Relaxed surfaces of Sc3Te4 (R3m)

Miller indices refer to the conventional cell with roughly a = 4.2 Å, c = 42.1 Å. A slab's termination, or an adsorbate's site, needn't be the most stable one. Unless it was free, the lattice is the bulk crystal's, which may come from another functional.

A (0001) slab (3 Sc and 4 Te atoms), relaxed in RPBE with the first 3 atoms held:
7
Lattice="4.0785 0 0 -2.0392 3.532 0 0 0 25.2706" pbc="T T F"
Te 0 2.355 10.895
Sc 2.039 1.177 12.637
Te 0 0 14.38
Te 0 0 7.332
Sc 2.039 1.177 8.913
Sc 0 2.355 16.341
Te 2.039 1.177 17.949

A (0001) slab with N added as an adsorbate (1 N, 9 Sc and 12 Te atoms), relaxed in RPBE with the first 15 atoms held:
22
Lattice="0 7.0641 0 -6.1177 3.532 0 0 0 25.2706" pbc="T T F"
Te 0 0 6.082
Te -2.039 3.532 6.082
Te -4.078 7.064 6.082
Sc -2.039 1.177 7.663
Sc -4.078 4.709 7.663
Sc 0 4.709 7.663
Te -4.078 2.355 9.645
Te 0 2.355 9.645
Te -2.039 5.887 9.645
Sc -2.039 1.177 11.387
Sc -4.078 4.709 11.387
Sc 0 4.709 11.387
Te 0 0 13.13
Te -2.039 3.532 13.13
Te -4.078 7.064 13.13
Sc -3.83 2.211 15.407
Sc -0.248 2.211 15.407
Sc -2.039 6.173 15.407
N -2.039 1.177 15.538
Te -4.078 4.709 16.767
Te 0 4.709 16.767
Te -2.039 1.177 17.676

A (0001) slab (9 Sc and 12 Te atoms), relaxed in RPBE with the first 15 atoms held:
21
Lattice="0 7.0641 0 -6.1177 3.532 0 0 0 25.2706" pbc="T T F"
Te 0 0 6.082
Te -2.039 3.532 6.082
Te -4.078 7.064 6.082
Sc -2.039 1.177 7.663
Sc -4.078 4.709 7.663
Sc 0 4.709 7.663
Te -4.078 2.355 9.645
Te 0 2.355 9.645
Te -2.039 5.887 9.645
Sc -2.039 1.177 11.387
Sc -4.078 4.709 11.387
Sc 0 4.709 11.387
Te 0 0 13.13
Te -2.039 3.532 13.13
Te -4.078 7.064 13.13
Sc -4.075 2.353 15.097
Sc -0.003 2.353 15.097
Sc -2.039 5.89 15.097
Te -2.039 1.177 16.712
Te -4.078 4.709 16.702
Te 0 4.709 16.702

A (0001) slab with C added as an adsorbate (1 C, 9 Sc and 12 Te atoms), relaxed in RPBE with the first 15 atoms held:
22
Lattice="0 7.0641 0 -6.1177 3.532 0 0 0 25.2706" pbc="T T F"
Te 0 0 6.082
Te -2.039 3.532 6.082
Te -4.078 7.064 6.082
Sc -2.039 1.177 7.663
Sc -4.078 4.709 7.663
Sc 0 4.709 7.663
Te -4.078 2.355 9.645
Te 0 2.355 9.645
Te -2.039 5.887 9.645
Sc -2.039 1.177 11.387
Sc -4.078 4.709 11.387
Sc 0 4.709 11.387
Te 0 0 13.13
Te -2.039 3.532 13.13
Te -4.078 7.064 13.13
Sc -0.001 2.355 14.876
Sc -4.08 2.356 15.124
Sc -2.041 5.887 15.124
Te -1.984 1.211 16.848
Te -0.001 4.645 16.848
Te -4.138 4.744 16.851
C -0.003 2.356 16.986

A (0001) slab with C added as an adsorbate (1 C, 9 Sc and 12 Te atoms), relaxed in RPBE with the first 15 atoms held:
22
Lattice="0 7.0641 0 -6.1177 3.532 0 0 0 25.2706" pbc="T T F"
Te -2.039 1.177 6.072
Te -4.078 4.709 6.072
Te 0 4.709 6.072
Sc -4.078 2.355 7.679
Sc 0 2.355 7.679
Sc -2.039 5.887 7.679
Te 0 0 9.64
Te -2.039 3.532 9.64
Te -4.078 7.064 9.64
Sc -2.039 1.177 11.384
Sc -4.078 4.709 11.384
Sc 0 4.709 11.384
Te -4.078 2.355 13.126
Te 0 2.355 13.126
Te -2.039 5.887 13.126
Sc -2.04 1.178 14.955
Sc -4.078 4.71 15.125
Sc -0.001 4.709 15.125
Te -0.04 0.023 16.827
Te -2.041 3.488 16.829
Te -4.041 7.088 16.829
C -2.044 1.18 17.097

A (0001) slab with C added as an adsorbate (1 C, 9 Sc and 12 Te atoms), relaxed in RPBE with the first 15 atoms held:
22
Lattice="0 7.0641 0 -6.1177 3.532 0 0 0 25.2706" pbc="T T F"
Te 0 0 6.082
Te -2.039 3.532 6.082
Te -4.078 7.064 6.082
Sc -2.039 1.177 7.663
Sc -4.078 4.709 7.663
Sc 0 4.709 7.663
Te -4.078 2.355 9.645
Te 0 2.355 9.645
Te -2.039 5.887 9.645
Sc -2.039 1.177 11.387
Sc -4.078 4.709 11.387
Sc 0 4.709 11.387
Te 0 0 13.13
Te -2.039 3.532 13.13
Te -4.078 7.064 13.13
C 0 0 15.218
Sc 0 2.003 16.05
Sc -4.383 2.531 16.05
Sc -1.735 6.063 16.05
Te -2.228 1.286 17.611
Te 0 4.492 17.611
Te -3.89 4.818 17.611

A (0001) slab with H added as an adsorbate (1 H, 9 Sc and 12 Te atoms), relaxed in RPBE with the first 15 atoms held:
22
Lattice="0 7.0641 0 -6.1177 3.532 0 0 0 25.2706" pbc="T T F"
Te 0 0 6.082
Te -2.039 3.532 6.082
Te -4.078 7.064 6.082
Sc -2.039 1.177 7.663
Sc -4.078 4.709 7.663
Sc 0 4.709 7.663
Te -4.078 2.355 9.645
Te 0 2.355 9.645
Te -2.039 5.887 9.645
Sc -2.039 1.177 11.387
Sc -4.078 4.709 11.387
Sc 0 4.709 11.387
Te 0 0 13.13
Te -2.039 3.532 13.13
Te -4.078 7.064 13.13
Sc -0.012 2.361 14.989
Sc -2.021 5.955 15.01
Sc -4.128 9.369 15.01
Te -2.051 1.202 16.677
Te -0.027 4.707 16.677
Te -3.895 4.603 16.83
H -5.435 5.493 16.925

A (0001) slab with H added as an adsorbate (1 H, 9 Sc and 12 Te atoms), relaxed in RPBE with the first 15 atoms held:
22
Lattice="0 7.0641 0 -6.1177 3.532 0 0 0 25.2706" pbc="T T F"
Te -2.039 1.177 6.072
Te -4.078 4.709 6.072
Te 0 4.709 6.072
Sc -4.078 2.355 7.679
Sc 0 2.355 7.679
Sc -2.039 5.887 7.679
Te 0 0 9.64
Te -2.039 3.532 9.64
Te -4.078 7.064 9.64
Sc -2.039 1.177 11.384
Sc -4.078 4.709 11.384
Sc 0 4.709 11.384
Te -4.078 2.355 13.126
Te 0 2.355 13.126
Te -2.039 5.887 13.126
Sc -4.048 4.692 15.049
Sc -0.008 4.747 15.068
Sc -2.076 8.229 15.068
Te -0.006 0.018 16.675
Te -4.096 7.06 16.675
Te -1.872 3.436 16.869
H -3.455 4.35 16.935

A (0001) slab with H added as an adsorbate (1 H, 9 Sc and 12 Te atoms), relaxed in RPBE with the first 15 atoms held:
22
Lattice="0 7.0641 0 -6.1177 3.532 0 0 0 25.2706" pbc="T T F"
Te 0 0 6.082
Te -2.039 3.532 6.082
Te -4.078 7.064 6.082
Sc -2.039 1.177 7.663
Sc -4.078 4.709 7.663
Sc 0 4.709 7.663
Te -4.078 2.355 9.645
Te 0 2.355 9.645
Te -2.039 5.887 9.645
Sc -2.039 1.177 11.387
Sc -4.078 4.709 11.387
Sc 0 4.709 11.387
Te 0 0 13.13
Te -2.039 3.532 13.13
Te -4.078 7.064 13.13
Sc -4.041 2.353 15.016
Sc 0 2.41 14.993
Sc -2.077 5.885 15.016
Te 0 4.731 16.66
H 0 1.389 16.751
Te -4.071 4.668 16.755
Te -2.047 8.2 16.755

A (0001) slab with H added as an adsorbate (1 H, 9 Sc and 12 Te atoms), relaxed in RPBE with the first 15 atoms held:
22
Lattice="0 7.0641 0 -6.1177 3.532 0 0 0 25.2706" pbc="T T F"
Te 0 0 6.082
Te -2.039 3.532 6.082
Te -4.078 7.064 6.082
Sc -2.039 1.177 7.663
Sc -4.078 4.709 7.663
Sc 0 4.709 7.663
Te -4.078 2.355 9.645
Te 0 2.355 9.645
Te -2.039 5.887 9.645
Sc -2.039 1.177 11.387
Sc -4.078 4.709 11.387
Sc 0 4.709 11.387
Te 0 0 13.13
Te -2.039 3.532 13.13
Te -4.078 7.064 13.13
Sc -4.191 2.42 14.984
Sc -2.035 5.754 14.986
Sc -6.001 5.95 14.986
Te -2.038 1.177 16.512
Te -4.075 4.707 16.7
Te -6.114 8.239 16.7
H -2.038 1.176 18.194

A (0001) slab with H added as an adsorbate (1 H, 9 Sc and 12 Te atoms), relaxed in RPBE with the first 15 atoms held:
22
Lattice="0 7.0641 0 -6.1177 3.532 0 0 0 25.2706" pbc="T T F"
Te 0 0 6.082
Te -2.039 3.532 6.082
Te -4.078 7.064 6.082
Sc -2.039 1.177 7.663
Sc -4.078 4.709 7.663
Sc 0 4.709 7.663
Te -4.078 2.355 9.645
Te 0 2.355 9.645
Te -2.039 5.887 9.645
Sc -2.039 1.177 11.387
Sc -4.078 4.709 11.387
Sc 0 4.709 11.387
Te 0 0 13.13
Te -2.039 3.532 13.13
Te -4.078 7.064 13.13
Sc -0.022 2.047 15.419
Sc -4.374 2.525 15.429
Sc -1.784 6.06 15.419
H -0.022 0.013 15.794
Te -2.274 1.313 16.943
Te -0.022 4.471 16.939
Te -3.883 4.848 16.939

A (0001) slab with OH added as an adsorbate (1 H, 1 O, 9 Sc and 12 Te atoms), relaxed in RPBE with the first 15 atoms held:
23
Lattice="0 7.0641 0 -6.1177 3.532 0 0 0 25.2706" pbc="T T F"
Te -2.039 1.177 6.072
Te -4.078 4.709 6.072
Te 0 4.709 6.072
Sc -4.078 2.355 7.679
Sc 0 2.355 7.679
Sc -2.039 5.887 7.679
Te 0 0 9.64
Te -2.039 3.532 9.64
Te -4.078 7.064 9.64
Sc -2.039 1.177 11.384
Sc -4.078 4.709 11.384
Sc 0 4.709 11.384
Te -4.078 2.355 13.126
Te 0 2.355 13.126
Te -2.039 5.887 13.126
Sc -2.267 1.315 15.441
Sc -4.076 4.448 15.439
Sc -5.887 8.379 15.441
O -4.075 2.36 16.021
Te -0.337 0.201 17.003
H -4.078 2.358 17
Te -1.698 3.734 17.005
Te -4.077 6.676 17.001

A (0001) slab with OH added as an adsorbate (1 H, 1 O, 9 Sc and 12 Te atoms), relaxed in RPBE with the first 15 atoms held:
23
Lattice="0 7.0641 0 -6.1177 3.532 0 0 0 25.2706" pbc="T T F"
Te 0 0 6.082
Te -2.039 3.532 6.082
Te -4.078 7.064 6.082
Sc -2.039 1.177 7.663
Sc -4.078 4.709 7.663
Sc 0 4.709 7.663
Te -4.078 2.355 9.645
Te 0 2.355 9.645
Te -2.039 5.887 9.645
Sc -2.039 1.177 11.387
Sc -4.078 4.709 11.387
Sc 0 4.709 11.387
Te 0 0 13.13
Te -2.039 3.532 13.13
Te -4.078 7.064 13.13
Sc -4.077 2.354 15.069
Sc -2.04 5.886 15.069
Te 0 4.915 16.747
Te -3.896 4.603 16.751
Te -2.222 8.135 16.751
Sc 0 2.353 17.927
O 0 2.342 19.782
H 0 2.381 20.743

A (0001) slab with O added as an adsorbate (1 O, 9 Sc and 12 Te atoms), relaxed in RPBE with the first 15 atoms held:
22
Lattice="0 7.0641 0 -6.1177 3.532 0 0 0 25.2706" pbc="T T F"
Te 0 0 6.082
Te -2.039 3.532 6.082
Te -4.078 7.064 6.082
Sc -2.039 1.177 7.663
Sc -4.078 4.709 7.663
Sc 0 4.709 7.663
Te -4.078 2.355 9.645
Te 0 2.355 9.645
Te -2.039 5.887 9.645
Sc -2.039 1.177 11.387
Sc -4.078 4.709 11.387
Sc 0 4.709 11.387
Te 0 0 13.13
Te -2.039 3.532 13.13
Te -4.078 7.064 13.13
O 0 0 15.975
Sc 0 1.946 16.414
Sc -4.433 2.559 16.414
Sc -1.685 6.091 16.414
Te -2.273 1.312 17.934
Te 0 4.439 17.934
Te -3.845 4.844 17.934

A (0001) slab with O added as an adsorbate (1 O, 9 Sc and 12 Te atoms), relaxed in RPBE with the first 15 atoms held:
22
Lattice="0 7.0641 0 -6.1177 3.532 0 0 0 25.2706" pbc="T T F"
Te -2.039 1.177 6.072
Te -4.078 4.709 6.072
Te 0 4.709 6.072
Sc -4.078 2.355 7.679
Sc 0 2.355 7.679
Sc -2.039 5.887 7.679
Te 0 0 9.64
Te -2.039 3.532 9.64
Te -4.078 7.064 9.64
Sc -2.039 1.177 11.384
Sc -4.078 4.709 11.384
Sc 0 4.709 11.384
Te -4.078 2.355 13.126
Te 0 2.355 13.126
Te -2.039 5.887 13.126
O -4.078 2.355 15.954
Sc -2.393 1.381 16.389
Sc -4.078 4.301 16.389
Sc -5.764 8.445 16.389
Te -0.234 0.135 17.912
Te -1.806 3.667 17.912
Te -4.078 6.794 17.912

A (0001) slab with O added as an adsorbate (1 O, 9 Sc and 12 Te atoms), relaxed in RPBE with the first 15 atoms held:
22
Lattice="0 7.0641 0 -6.1177 3.532 0 0 0 25.2706" pbc="T T F"
Te 0 0 6.082
Te -2.039 3.532 6.082
Te -4.078 7.064 6.082
Sc -2.039 1.177 7.663
Sc -4.078 4.709 7.663
Sc 0 4.709 7.663
Te -4.078 2.355 9.645
Te 0 2.355 9.645
Te -2.039 5.887 9.645
Sc -2.039 1.177 11.387
Sc -4.078 4.709 11.387
Sc 0 4.709 11.387
Te 0 0 13.13
Te -2.039 3.532 13.13
Te -4.078 7.064 13.13
O -2.039 1.177 15.616
Sc -0.383 0.221 16.209
Sc -2.039 3.089 16.209
Sc -3.695 7.285 16.209
Te -4.322 2.495 17.716
Te -2.039 5.605 17.716
Te -5.874 6.027 17.716

A (0001) slab with CO added as an adsorbate (1 C, 1 O, 9 Sc and 12 Te atoms), relaxed in RPBE with the first 15 atoms held:
23
Lattice="0 7.0641 0 -6.1177 3.532 0 0 0 25.2706" pbc="T T F"
Te 0 0 6.082
Te -2.039 3.532 6.082
Te -4.078 7.064 6.082
Sc -2.039 1.177 7.663
Sc -4.078 4.709 7.663
Sc 0 4.709 7.663
Te -4.078 2.355 9.645
Te 0 2.355 9.645
Te -2.039 5.887 9.645
Sc -2.039 1.177 11.387
Sc -4.078 4.709 11.387
Sc 0 4.709 11.387
Te 0 0 13.13
Te -2.039 3.532 13.13
Te -4.078 7.064 13.13
Sc 0 2.355 15.088
Sc -2.039 5.886 15.088
Sc -4.079 9.418 15.089
Te -2.039 1.177 16.697
Te -4.078 4.709 16.697
Te 0 4.709 16.697
C -6.099 10.503 21.057
O -0.436 0.581 21.856
